Relaxed structures from a DFT study of interstitial H in amorphous In2O3

They can include metastable forms and reference structures, such as a clean host or a free molecule. Learned potentials proposed many of the starting structures, and made any amorphous part.

A periodic cell (HIn72O108, charge -1), relaxed in r2SCAN:
181
Lattice="13.4489 0 0 0 13.4489 0 0 0 13.4489" pbc="T T T"
O 9.128 3.908 0.241
In 2.271 7.613 0.21
In 4.988 10.37 0.234
In 2.152 12.889 0.335
In 13.324 10.454 0.375
O 9.649 0.533 0.511
O 6.799 1.688 0.484
O 3.991 6.511 0.465
In 10.666 8.339 0.863
O 12.07 1.701 0.975
O 3.327 11.342 1.034
O 7.059 7.513 1.08
In 8.507 12.03 1.084
O 3.571 0.748 1.227
In 7.924 5.495 1.207
O 6.962 10.592 1.166
O 1.396 9.168 1.307
In 11.617 13.074 1.275
In 10.112 2.469 1.355
O 0.985 6.409 1.443
O 0.389 12.349 1.433
In 2.224 2.316 1.566
In 12.691 5.054 1.647
O 3.537 3.933 1.812
O 4.529 9.034 1.796
O 12.241 9.476 1.94
O 11.605 6.776 2.037
O 10.315 11.601 1.984
O 0.696 3.649 2.207
In 5.069 7.073 2.158
In 7.472 9.114 2.542
In 7.179 1.446 2.559
O 6.17 5.179 2.574
O 11.32 3.707 2.75
O 9.538 8.697 2.712
In 2.856 10.028 2.672
In -0.001 7.918 2.801
O 7.712 12.958 2.766
O 8.769 2.663 2.929
In 2.014 5.208 2.95
In 12.823 2.285 3.229
O 8.881 5.634 3.173
O 1.39 1.294 3.308
O 11.991 0.319 3.398
In 11.019 10.239 3.435
In 4.79 3.871 3.49
In 0.573 12.8 3.541
O 3.547 6.471 3.59
O 5.561 2.003 3.69
In 10.395 6.974 3.833
O 6.423 7.703 3.844
O 0.242 5.953 3.882
O 2.153 11.576 4.017
O 1.421 8.789 4.067
In 9.822 3.821 4.359
In 7.096 5.823 4.392
O 11.871 8.408 4.442
O 7.351 10.144 4.428
O 12.762 11.271 4.375
O 2.911 3.765 4.51
O 3.903 9.661 4.548
In 7.651 12.256 4.761
O 9.87 11.275 4.875
O 5.524 12.586 4.859
O 13.403 3.069 5.148
In 2.893 7.718 5.209
In 1.871 2.026 5.289
O 10.986 5.423 5.348
In 11.491 12.713 5.284
O 5.531 4.631 5.377
In 5.715 9.122 5.391
In 3.713 11.825 5.446
O 7.716 0.819 5.474
In 0.866 10.204 5.533
In 5.572 1.063 5.559
O 10.498 2.229 5.6
O 0.136 0.25 5.716
O 8.253 4.644 5.711
O 9.517 7.744 5.713
In 13.262 5.247 5.753
In 8.811 9.728 6.036
O 3.358 0.655 6.097
O 4.716 7.44 6.285
In 3.563 4.728 6.36
O 1.974 6.037 6.407
In 11.545 8.282 6.531
In 12.198 2.289 6.808
O 12.734 9.942 6.845
O 2.08 11.421 6.822
O 2.016 8.766 6.879
O 4.809 10.662 6.892
O 7.904 11.483 6.858
In 9.131 1.281 6.968
In 9.461 5.899 6.995
O 7.143 8.772 7.079
O 10.654 13.082 7.094
O 2.381 3.063 7.154
In 6.668 4.068 7.165
O 12.939 6.853 7.199
O 5.53 2.222 7.304
In 1.08 13.124 7.509
O 12.898 4.142 7.575
O 10.202 10.026 7.783
O 4.831 5.029 8.014
O 7.526 5.932 8.031
In 5.787 7.238 8.024
O 8.119 2.876 8.148
In 3.295 9.881 8.14
In 3.651 1.662 8.223
In 1.366 7.248 8.226
In 6.498 10.594 8.168
O 0.089 1.486 8.26
O 10.549 7.346 8.267
O 10.81 1.848 8.449
O 10.254 4.71 8.535
In 9.351 11.972 8.451
O 8.218 0.239 8.598
In 12.033 5.706 8.826
In 12.298 10.334 8.788
In 1.007 3.431 8.85
O 2.477 0.079 9.027
O 5.238 9.086 9.03
O 13.228 12.169 8.993
In 6.83 1.593 9.323
In 9.363 8.723 9.334
O 0.759 5.586 9.48
O 2.876 8.087 9.512
In 11.976 0.532 9.594
O 0.184 8.828 9.58
In 9.694 3.051 9.696
O 8.211 10.471 9.685
O 5.899 11.878 9.675
O 4.939 1.077 9.82
O 2.952 3.103 9.764
O 2.786 10.976 9.917
In 4.539 4.562 10.052
In 7.604 5.645 10.14
O 5.692 6.576 10.123
O 6.449 3.769 10.277
O 10.482 12.526 10.291
O 11.066 9.539 10.351
In 4.148 12.654 10.361
O 8.399 7.506 10.732
In 1.173 12.473 10.659
O 0.393 3.204 10.914
In 4.771 8.259 10.877
O 11.849 6.077 10.958
In 1.861 9.294 10.965
O 8.107 1.717 11.074
O 8.996 4.455 11.107
O 13.258 0.458 11.204
In 12.489 8.036 11.165
O 10.927 1.996 11.283
In 7 11.271 11.305
H 3.795 5.407 11.4
In 2.408 2.346 11.7
In 0.604 5.214 11.679
O 2.79 0.004 11.794
In 9.577 0.437 11.819
In 10.507 10.817 11.943
O 0.977 7.347 11.967
O 0.97 10.871 12.042
O 6.23 9.409 12.056
O 3.472 8.947 12.329
O 8.62 12.052 12.349
In 12.779 2.123 12.448
O 4.423 2.607 12.414
In 7.377 3.189 12.373
In 10.459 5.172 12.401
O 5.391 12.285 12.419
O 2.167 4.275 12.723
In 7.893 8.158 12.68
O 12.029 9.017 12.845
O 11.853 11.89 13.018
O 12.328 4.426 13.093
O 6.453 4.851 13.161
O 9.332 9.553 13.156
In 5.058 0.782 13.251
O 1.246 1.542 13.34
In 4.257 4.556 13.308
O 9.451 6.694 13.431

A periodic cell (HIn72O108, charge -1), relaxed in HSE06:
181
Lattice="13.4489 0 0 0 13.4489 0 0 0 13.4489" pbc="T T T"
O 9.131 3.911 0.236
In 2.256 7.595 0.196
In 5.043 10.402 0.277
In 2.178 12.877 0.334
In 13.336 10.431 0.375
O 9.655 0.537 0.505
O 6.798 1.707 0.513
O 3.964 6.493 0.502
O 12.064 1.693 0.94
In 10.686 8.322 0.864
O 3.349 11.331 1.026
O 7.072 7.518 1.073
In 8.527 12.048 1.107
O 3.56 0.746 1.223
In 7.923 5.507 1.201
O 7.01 10.591 1.194
In 10.126 2.474 1.342
O 1.418 9.158 1.302
In 11.634 13.074 1.269
O 0.416 12.344 1.421
O 0.976 6.409 1.462
In 2.211 2.305 1.571
In 12.695 5.049 1.633
O 3.527 3.913 1.818
O 4.559 9.048 1.802
O 12.255 9.464 1.948
O 10.329 11.624 2.002
O 11.612 6.761 2.051
O 0.694 3.649 2.213
In 5.062 7.083 2.163
In 7.205 1.458 2.573
O 6.157 5.191 2.575
In 7.49 9.102 2.556
O 11.335 3.693 2.745
O 9.55 8.692 2.701
In 2.866 10.022 2.663
In 0.003 7.907 2.818
O 7.706 12.967 2.777
O 8.805 2.651 2.93
In 2.016 5.21 2.951
In 12.83 2.285 3.245
O 8.873 5.64 3.166
O 1.386 1.295 3.32
O 12.016 0.32 3.391
In 11.03 10.232 3.428
In 4.788 3.876 3.489
In 0.582 12.794 3.537
O 3.535 6.484 3.587
O 5.596 2.031 3.697
In 10.391 6.976 3.83
O 6.432 7.704 3.843
O 0.271 5.95 3.911
O 2.168 11.579 3.991
O 1.421 8.793 4.071
In 9.828 3.832 4.356
In 7.09 5.822 4.377
O 11.87 8.396 4.438
O 7.352 10.143 4.436
O 12.773 11.268 4.374
O 2.922 3.769 4.517
O 3.911 9.66 4.544
In 7.617 12.249 4.768
O 9.894 11.239 4.881
O 5.502 12.594 4.876
O 13.403 3.053 5.161
In 2.895 7.723 5.211
In 1.877 2.04 5.29
O 10.977 5.435 5.336
In 11.503 12.691 5.286
O 5.528 4.648 5.371
In 5.716 9.123 5.391
In 3.701 11.812 5.44
O 7.702 0.798 5.484
In 5.564 1.071 5.549
In 0.855 10.195 5.535
O 10.479 2.272 5.63
O 0.112 0.222 5.73
O 8.248 4.674 5.706
O 9.529 7.763 5.719
In 13.258 5.24 5.757
O 3.353 0.679 6.084
In 8.813 9.74 6.053
O 4.716 7.461 6.291
In 3.565 4.726 6.365
O 1.995 6.044 6.421
In 11.548 8.264 6.52
In 12.182 2.298 6.821
O 12.725 9.916 6.849
O 2.06 11.429 6.794
O 2.008 8.769 6.87
O 4.793 10.665 6.901
O 7.888 11.477 6.865
In 9.117 1.278 6.962
In 9.454 5.914 6.994
O 7.133 8.784 7.073
O 10.611 13.087 7.058
O 2.379 3.07 7.159
In 6.666 4.076 7.153
O 12.934 6.841 7.196
O 5.518 2.245 7.271
In 1.06 13.117 7.514
O 12.903 4.14 7.572
O 10.196 10.054 7.816
O 4.835 5.026 8.009
O 7.523 5.933 8.036
In 5.79 7.245 8.018
O 8.109 2.881 8.149
In 3.286 9.872 8.131
In 3.65 1.663 8.202
In 1.365 7.241 8.213
In 6.483 10.593 8.176
O 0.07 1.486 8.259
O 10.537 7.364 8.263
O 10.799 1.837 8.455
O 10.269 4.715 8.505
In 9.333 11.984 8.452
O 8.204 0.248 8.596
In 1.006 3.421 8.849
In 12.033 5.713 8.818
In 12.295 10.317 8.787
O 2.47 0.085 9.005
O 5.231 9.076 9.023
O 13.211 12.158 8.993
In 6.837 1.612 9.332
In 9.376 8.743 9.358
O 0.749 5.575 9.469
O 2.858 8.094 9.479
In 11.962 0.531 9.599
O 0.166 8.814 9.583
In 9.701 3.072 9.674
O 8.196 10.48 9.69
O 5.855 11.83 9.71
O 4.95 1.054 9.761
O 2.956 3.095 9.763
O 2.763 10.975 9.892
In 4.545 4.56 10.038
In 7.595 5.657 10.14
O 5.692 6.59 10.114
O 6.45 3.783 10.29
O 10.46 12.547 10.299
In 4.118 12.664 10.331
O 11.073 9.556 10.373
O 8.382 7.521 10.733
In 1.149 12.45 10.665
O 0.397 3.199 10.914
O 11.833 6.093 10.936
In 4.789 8.275 10.873
In 1.865 9.281 10.943
O 8.085 1.72 11.096
O 9.005 4.469 11.083
O 13.24 0.438 11.197
In 12.495 8.033 11.173
O 10.918 1.995 11.273
In 6.996 11.285 11.319
H 3.827 5.393 11.399
In 2.416 2.373 11.705
In 0.604 5.208 11.659
In 9.562 0.45 11.819
O 2.767 13.407 11.782
In 10.502 10.835 11.948
O 0.971 7.318 11.962
O 0.943 10.83 12.014
O 6.232 9.426 12.08
O 3.456 8.895 12.294
In 12.784 2.105 12.427
O 4.411 2.591 12.438
In 7.386 3.194 12.389
In 10.457 5.181 12.388
O 8.622 12.053 12.363
O 5.426 12.309 12.468
O 2.18 4.3 12.691
In 7.909 8.176 12.686
O 12.062 8.97 12.869
O 11.857 11.855 13.044
O 12.32 4.453 13.083
O 9.369 9.534 13.14
O 6.449 4.83 13.185
In 5.075 0.79 13.285
O 1.262 1.561 13.322
In 4.254 4.553 13.318
O 9.459 6.689 13.428

A periodic cell (HIn72O108, charge -1), relaxed in r2SCAN:
181
Lattice="13.4489 0 0 0 13.4489 0 0 0 13.4489" pbc="T T T"
O 8.936 3.919 0.223
In 2.354 7.743 0.323
In 4.998 10.272 0.264
In 2.18 12.624 0.29
In 13.268 10.484 0.42
O 9.689 0.648 0.501
O 6.731 1.689 0.48
O 3.938 6.439 0.531
In 10.674 8.332 0.873
O 12.202 1.66 1.027
O 7.016 7.497 1.1
In 8.488 11.941 1.092
O 3.425 0.635 1.201
In 10.28 2.666 1.214
In 7.887 5.494 1.206
O 6.936 10.5 1.217
O 3.484 11.336 1.171
O 1.37 9.282 1.334
In 11.571 13.124 1.274
O 0.405 12.369 1.441
In 12.745 5.07 1.454
O 1.038 6.512 1.538
In 2.192 2.251 1.594
O 3.509 3.888 1.745
O 4.314 8.883 1.726
O 11.638 6.752 2.01
O 12.219 9.464 1.966
O 10.317 11.603 1.979
O 0.699 3.695 2.201
In 5.037 7.021 2.205
In 7.326 1.454 2.506
O 6.153 5.128 2.549
In 7.5 9.037 2.588
O 9.556 8.667 2.726
In 2.836 10.044 2.737
O 7.69 12.922 2.73
O 8.903 2.662 2.849
O 11.37 3.788 2.77
In 13.439 7.919 2.855
In 1.992 5.207 2.989
In 12.801 2.315 3.217
O 8.862 5.638 3.175
O 1.347 1.302 3.318
O 11.977 0.322 3.431
In 4.77 3.803 3.444
In 11.009 10.236 3.454
In 0.547 12.804 3.545
O 5.641 1.975 3.608
O 3.561 6.404 3.665
In 10.42 6.932 3.832
O 6.398 7.661 3.86
O 0.304 6.023 3.983
O 1.419 8.821 4.096
O 2.129 11.594 4.074
In 9.845 3.81 4.34
In 7.078 5.772 4.385
O 7.344 10.105 4.44
O 12.737 11.277 4.403
O 2.906 3.706 4.474
O 11.859 8.4 4.459
O 3.919 9.666 4.56
In 7.651 12.223 4.742
O 9.838 11.268 4.87
O 5.532 12.555 4.873
O 13.369 3.08 5.165
In 2.867 7.708 5.221
In 1.819 1.993 5.298
O 5.518 4.574 5.346
In 11.448 12.74 5.266
O 7.744 0.795 5.424
O 10.977 5.416 5.366
In 5.707 9.099 5.416
In 5.605 1.058 5.489
In 3.71 11.834 5.484
O 10.476 2.221 5.605
In 0.85 10.232 5.564
O 0.172 0.262 5.725
O 8.242 4.634 5.725
O 9.513 7.73 5.717
In 13.245 5.256 5.787
O 3.386 0.643 6.071
In 8.799 9.706 6.053
In 3.542 4.713 6.309
O 4.694 7.427 6.288
O 1.976 6.043 6.445
In 11.518 8.28 6.55
In 12.158 2.323 6.826
O 2.017 8.794 6.879
O 12.727 9.929 6.881
O 4.792 10.651 6.93
O 2.069 11.435 6.873
O 7.889 11.456 6.865
In 9.108 1.264 6.963
In 9.429 5.89 7.015
O 2.361 3.043 7.109
O 7.131 8.738 7.089
O 10.625 13.057 7.086
In 6.642 4.05 7.16
O 12.913 6.871 7.24
O 5.544 2.186 7.262
In 1.022 13.117 7.544
O 12.898 4.159 7.613
O 10.182 10.009 7.806
O 4.796 5.015 7.983
In 5.739 7.192 8.033
In 3.663 1.593 8.13
O 7.476 5.906 8.085
O 8.087 2.865 8.154
In 1.352 7.314 8.214
In 3.277 9.898 8.174
In 6.499 10.559 8.184
O 0.044 1.492 8.273
O 10.501 7.333 8.287
O 10.77 1.821 8.433
O 10.279 4.673 8.494
In 9.333 11.965 8.459
O 8.175 0.217 8.577
In 1.011 3.409 8.82
In 12.245 10.339 8.812
In 12.011 5.721 8.87
O 5.264 9.028 9.047
O 13.181 12.18 9.049
O 2.432 0.098 9.051
In 6.806 1.58 9.326
O 0.781 5.674 9.441
In 9.324 8.693 9.368
O 2.849 8.158 9.538
O 2.977 3.008 9.644
O 0.174 8.919 9.647
In 11.95 0.571 9.65
In 9.669 3.051 9.671
O 8.205 10.467 9.712
O 5.869 11.824 9.69
O 4.912 1.036 9.787
O 2.754 11.01 9.947
In 4.431 4.529 10.019
In 7.453 5.616 10.207
O 5.496 6.473 10.192
O 6.34 3.724 10.304
O 10.461 12.532 10.315
O 11.024 9.514 10.378
In 4.147 12.638 10.392
O 8.273 7.49 10.74
In 1.148 12.519 10.666
O 0.566 3.336 10.914
In 4.74 8.259 10.891
O 11.763 6.113 10.982
In 1.858 9.377 11.04
O 8.096 1.703 11.064
O 8.922 4.442 11.051
O 13.322 0.58 11.212
O 10.947 1.992 11.22
In 12.504 8.024 11.202
In 6.985 11.276 11.325
In 2.473 2.194 11.527
In 1.102 5.399 11.503
O 3.18 5.005 11.606
O 2.778 0.015 11.824
In 9.578 0.458 11.847
O 1.062 7.584 12.002
In 10.49 10.819 11.953
O 6.235 9.399 12.064
O 1.139 11.061 12.238
In 10.33 5.213 12.342
In 12.801 2.285 12.43
In 7.335 3.149 12.379
O 3.522 9.029 12.364
O 8.595 12.069 12.389
O 5.353 12.274 12.424
O 4.347 2.569 12.474
In 7.877 8.169 12.712
O 12.014 9.065 12.846
O 11.839 11.915 13.014
O 6.446 4.907 13.054
H 0.549 5.063 13.132
O 1.302 2.038 13.218
O 9.316 9.573 13.197
In 4.996 0.74 13.328
O 11.717 4.045 13.335
In 4.376 4.545 13.322
O 9.418 6.729 13.443

A periodic cell (HIn72O108, charge -1), relaxed in HSE06:
181
Lattice="13.4489 0 0 0 13.4489 0 0 0 13.4489" pbc="T T T"
O 8.93 3.914 0.223
In 2.29 7.689 0.288
In 5.046 10.255 0.282
In 2.205 12.561 0.277
In 13.291 10.451 0.43
O 9.704 0.636 0.48
O 6.717 1.685 0.503
O 3.89 6.436 0.578
In 10.697 8.312 0.87
O 12.192 1.652 1.005
O 7.034 7.491 1.085
In 8.515 11.979 1.107
O 3.38 0.628 1.157
In 10.272 2.653 1.211
In 7.883 5.495 1.205
O 7 10.512 1.202
O 3.521 11.308 1.161
O 1.427 9.263 1.328
In 11.601 13.116 1.255
O 0.43 12.347 1.439
In 12.722 5.056 1.467
In 2.164 2.246 1.58
O 0.994 6.494 1.55
O 3.498 3.864 1.756
O 4.475 8.941 1.818
O 11.627 6.737 2.036
O 12.244 9.445 1.979
O 10.338 11.624 1.985
O 0.684 3.699 2.215
In 5.028 7.02 2.217
In 7.317 1.464 2.52
O 6.132 5.135 2.558
In 7.49 9.037 2.581
O 9.554 8.67 2.704
In 2.877 10.021 2.738
O 7.698 12.94 2.741
O 8.906 2.651 2.849
O 11.362 3.757 2.767
In 13.432 7.896 2.89
In 1.981 5.201 2.998
In 12.801 2.309 3.229
O 8.848 5.635 3.174
O 1.34 1.307 3.31
O 11.998 0.317 3.434
In 11.014 10.226 3.439
In 4.754 3.805 3.454
In 0.567 12.796 3.546
O 5.651 1.996 3.626
O 3.532 6.42 3.655
In 10.394 6.946 3.831
O 6.416 7.656 3.861
O 0.324 6.021 4.019
O 1.419 8.815 4.104
O 2.148 11.582 4.052
In 9.835 3.821 4.33
In 7.063 5.768 4.379
O 7.339 10.106 4.435
O 12.745 11.279 4.409
O 2.901 3.705 4.489
O 11.845 8.392 4.457
O 3.912 9.659 4.586
In 7.618 12.217 4.743
O 9.848 11.237 4.86
O 5.512 12.558 4.878
O 13.349 3.068 5.178
In 2.866 7.704 5.235
In 11.439 12.717 5.243
In 1.804 1.98 5.303
O 5.503 4.585 5.346
O 7.723 0.772 5.442
O 10.96 5.429 5.351
In 5.708 9.093 5.407
In 5.591 1.057 5.49
In 3.7 11.825 5.487
O 10.442 2.273 5.635
In 0.849 10.223 5.563
O 0.234 0.254 5.71
O 8.227 4.662 5.727
O 9.519 7.751 5.725
In 13.228 5.251 5.794
O 3.392 0.652 6.07
In 8.795 9.716 6.059
In 3.534 4.697 6.324
O 4.699 7.437 6.288
O 1.996 6.047 6.465
In 11.52 8.271 6.544
In 12.123 2.351 6.841
O 2.014 8.792 6.884
O 12.731 9.903 6.885
O 4.778 10.664 6.949
O 2.053 11.434 6.859
O 7.882 11.452 6.868
In 9.091 1.264 6.957
In 9.421 5.906 7.011
O 10.598 13.072 7.036
O 2.352 3.03 7.114
O 7.118 8.754 7.068
O 5.534 2.203 7.24
In 6.633 4.057 7.153
O 12.907 6.865 7.24
In 1.014 13.114 7.546
O 12.902 4.164 7.617
O 10.187 10.038 7.827
O 4.794 5.01 7.986
In 5.74 7.197 8.024
In 3.666 1.59 8.121
O 7.467 5.911 8.085
O 8.072 2.871 8.161
In 1.357 7.313 8.213
In 3.269 9.904 8.171
In 6.492 10.556 8.184
O 0.011 1.488 8.256
O 10.488 7.351 8.28
O 10.752 1.816 8.44
In 9.327 11.976 8.45
O 10.288 4.685 8.469
O 8.177 0.226 8.579
In 1.009 3.384 8.807
In 12.259 10.332 8.81
In 12.008 5.733 8.865
O 2.416 0.111 9.04
O 5.276 9.012 9.041
O 13.175 12.179 9.051
In 6.816 1.588 9.335
O 0.775 5.685 9.433
In 9.349 8.715 9.393
O 2.849 8.183 9.523
O 2.987 3.007 9.646
In 11.943 0.582 9.658
O 4.928 1.008 9.739
In 9.671 3.076 9.65
O 0.177 8.932 9.664
O 8.206 10.475 9.711
O 5.848 11.781 9.712
O 2.753 11.022 9.943
In 4.441 4.531 10.019
In 7.455 5.629 10.197
O 5.499 6.48 10.192
O 6.342 3.743 10.325
O 10.45 12.558 10.319
O 11.044 9.536 10.395
In 4.147 12.643 10.397
O 8.272 7.5 10.737
In 1.139 12.526 10.665
O 0.562 3.329 10.875
In 4.759 8.272 10.884
O 8.929 4.457 11.034
O 11.73 6.141 10.955
In 1.882 9.381 11.039
O 8.066 1.706 11.088
O 13.302 0.574 11.218
O 10.934 2.003 11.211
In 12.521 8.021 11.201
In 6.988 11.282 11.331
In 2.485 2.198 11.524
In 1.122 5.374 11.472
O 3.196 4.998 11.607
O 2.755 0.015 11.812
In 9.561 0.473 11.834
In 10.489 10.843 11.949
O 1.085 7.575 11.965
O 6.252 9.408 12.075
O 1.155 11.06 12.238
In 10.33 5.214 12.332
In 12.798 2.298 12.414
In 7.322 3.15 12.398
O 3.538 8.99 12.367
O 8.601 12.067 12.394
O 5.357 12.309 12.417
O 4.343 2.565 12.485
In 7.905 8.174 12.711
O 12.076 8.999 12.879
O 11.858 11.864 13.033
O 6.421 4.875 13.102
H 0.536 5.101 13.089
O 1.299 2.159 13.193
O 9.372 9.539 13.155
In 4.99 0.748 13.342
O 11.717 4.059 13.33
In 4.355 4.546 13.341
O 9.43 6.714 13.441

A periodic cell (HIn72O108, charge -1), relaxed in r2SCAN:
181
Lattice="13.4489 0 0 0 13.4489 0 0 0 13.4489" pbc="T T T"
O 9.478 6.686 0.03
In 5.142 0.607 0.05
O 9.049 3.876 0.203
In 5.025 10.253 0.247
In 2.193 12.597 0.247
O 4.095 6.403 0.335
In 2.468 7.716 0.273
In 13.289 10.465 0.355
O 9.704 0.589 0.502
O 6.866 1.569 0.653
In 10.706 8.341 0.87
O 12.178 1.697 0.968
O 7.073 7.474 1.122
O 3.501 11.316 1.145
In 8.493 11.995 1.121
O 3.425 0.601 1.19
In 7.985 5.459 1.237
O 1.367 9.213 1.239
In 11.623 13.114 1.21
In 10.234 2.57 1.268
O 1.063 6.395 1.349
O 6.926 10.548 1.277
O 0.413 12.368 1.413
In 2.182 2.202 1.593
In 12.692 5.065 1.586
O 4.225 8.8 1.616
O 3.523 3.83 1.784
O 11.64 6.796 2.041
O 12.239 9.506 1.95
O 10.346 11.62 1.95
In 5.097 6.99 2.107
O 0.698 3.648 2.164
O 6.169 5.098 2.57
In 7.526 9.055 2.586
In 7.324 1.427 2.728
In 0.013 7.913 2.71
O 9.572 8.684 2.728
In 2.805 10.029 2.664
O 11.341 3.758 2.762
O 7.723 12.898 2.82
O 8.867 2.706 2.892
In 1.996 5.176 2.914
In 12.797 2.3 3.202
O 8.874 5.654 3.206
O 1.35 1.295 3.339
O 11.96 0.333 3.384
In 10.996 10.26 3.438
In 4.766 3.822 3.506
O 3.554 6.414 3.518
In 0.523 12.812 3.525
O 5.563 1.961 3.678
O 0.237 5.973 3.816
O 6.377 7.671 3.816
In 10.427 6.978 3.855
O 1.412 8.812 3.955
O 2.09 11.574 4.023
In 9.831 3.847 4.367
In 7.065 5.8 4.397
O 7.33 10.104 4.442
O 12.694 11.312 4.384
O 2.883 3.754 4.489
O 11.866 8.455 4.467
O 3.927 9.707 4.476
In 7.623 12.209 4.817
O 9.812 11.276 4.879
O 5.502 12.549 4.951
O 13.346 3.092 5.133
In 2.866 7.714 5.076
In 1.807 2.049 5.305
O 10.972 5.429 5.334
In 11.405 12.783 5.258
O 7.691 0.825 5.418
O 5.496 4.609 5.398
In 5.68 9.096 5.365
In 3.675 11.796 5.437
In 0.765 10.214 5.451
In 5.542 1.059 5.562
O 10.438 2.222 5.599
O 0.068 0.281 5.722
In 13.212 5.266 5.69
O 9.48 7.738 5.717
O 8.212 4.676 5.761
O 3.334 0.666 6.065
In 8.764 9.709 6.06
O 4.648 7.393 6.184
In 3.52 4.759 6.344
O 1.927 6.068 6.276
In 11.476 8.351 6.548
O 1.941 8.835 6.64
In 12.11 2.366 6.824
O 1.994 11.477 6.784
O 12.739 9.956 6.907
O 7.789 11.392 6.915
In 9.063 1.285 6.981
In 9.387 5.934 7.05
O 7.066 8.689 7.014
O 4.734 10.544 6.973
O 2.349 3.091 7.135
O 12.852 6.879 7.119
O 10.53 13.064 7.068
In 6.62 4.084 7.223
O 5.486 2.236 7.301
In 0.947 13.146 7.522
O 12.903 4.183 7.555
O 10.161 10.015 7.798
In 5.729 7.158 7.909
O 4.772 5.11 8.05
In 1.267 7.358 7.979
In 3.047 10.024 8.042
In 3.602 1.576 8.136
O 8.047 2.874 8.189
O 7.445 5.905 8.186
O 13.443 1.534 8.269
O 10.516 7.351 8.268
In 6.426 10.368 8.266
O 10.716 1.844 8.435
O 10.304 4.663 8.415
In 9.25 11.967 8.454
O 8.095 0.223 8.565
In 0.947 3.409 8.847
In 12.022 5.729 8.819
In 12.237 10.381 8.833
O 2.377 0.081 9.003
O 13.133 12.235 9.049
O 2.715 8.291 9.19
O 0.818 5.737 9.27
O 5.472 8.656 9.294
In 6.759 1.598 9.353
In 9.374 8.701 9.396
In 11.899 0.61 9.657
O 2.898 2.946 9.681
In 9.644 3.129 9.663
O 0.178 8.995 9.688
O 8.196 10.454 9.712
O 5.796 11.678 9.721
O 4.871 0.989 9.761
H 3.246 7.085 9.771
O 2.689 11.047 9.891
In 4.311 4.464 10.062
O 6.236 3.788 10.327
O 10.412 12.57 10.307
In 7.313 5.716 10.396
O 11.038 9.564 10.395
In 4.13 12.598 10.397
O 3.538 6.388 10.467
In 1.111 12.56 10.663
O 8.419 7.505 10.785
O 0.42 3.619 10.921
O 11.72 6.159 10.888
O 8.877 4.486 11.044
In 1.978 9.341 10.961
O 8.013 1.679 11.104
O 13.309 0.671 11.177
O 10.899 2.054 11.234
In 5.103 7.829 11.206
In 12.535 8.012 11.174
In 1.396 5.494 11.273
In 6.991 11.239 11.338
In 2.703 2.19 11.659
In 9.557 0.481 11.838
O 2.775 13.443 11.799
O 3.021 4.351 11.942
In 10.456 10.854 11.947
O 1.12 7.458 11.951
O 3.607 8.942 12.247
O 6.334 9.396 12.177
O 1.196 11.049 12.213
In 10.379 5.197 12.296
In 12.837 2.396 12.393
O 8.589 12.074 12.398
O 4.683 2.406 12.535
In 7.322 3.049 12.484
O 5.369 12.225 12.453
In 7.969 8.137 12.741
O 12.08 8.986 12.854
O 11.883 11.899 12.952
O 1.333 2.014 13.185
O 6.534 4.823 13.159
O 9.36 9.584 13.229
O 11.964 4.251 13.251
In 4.494 4.399 13.438
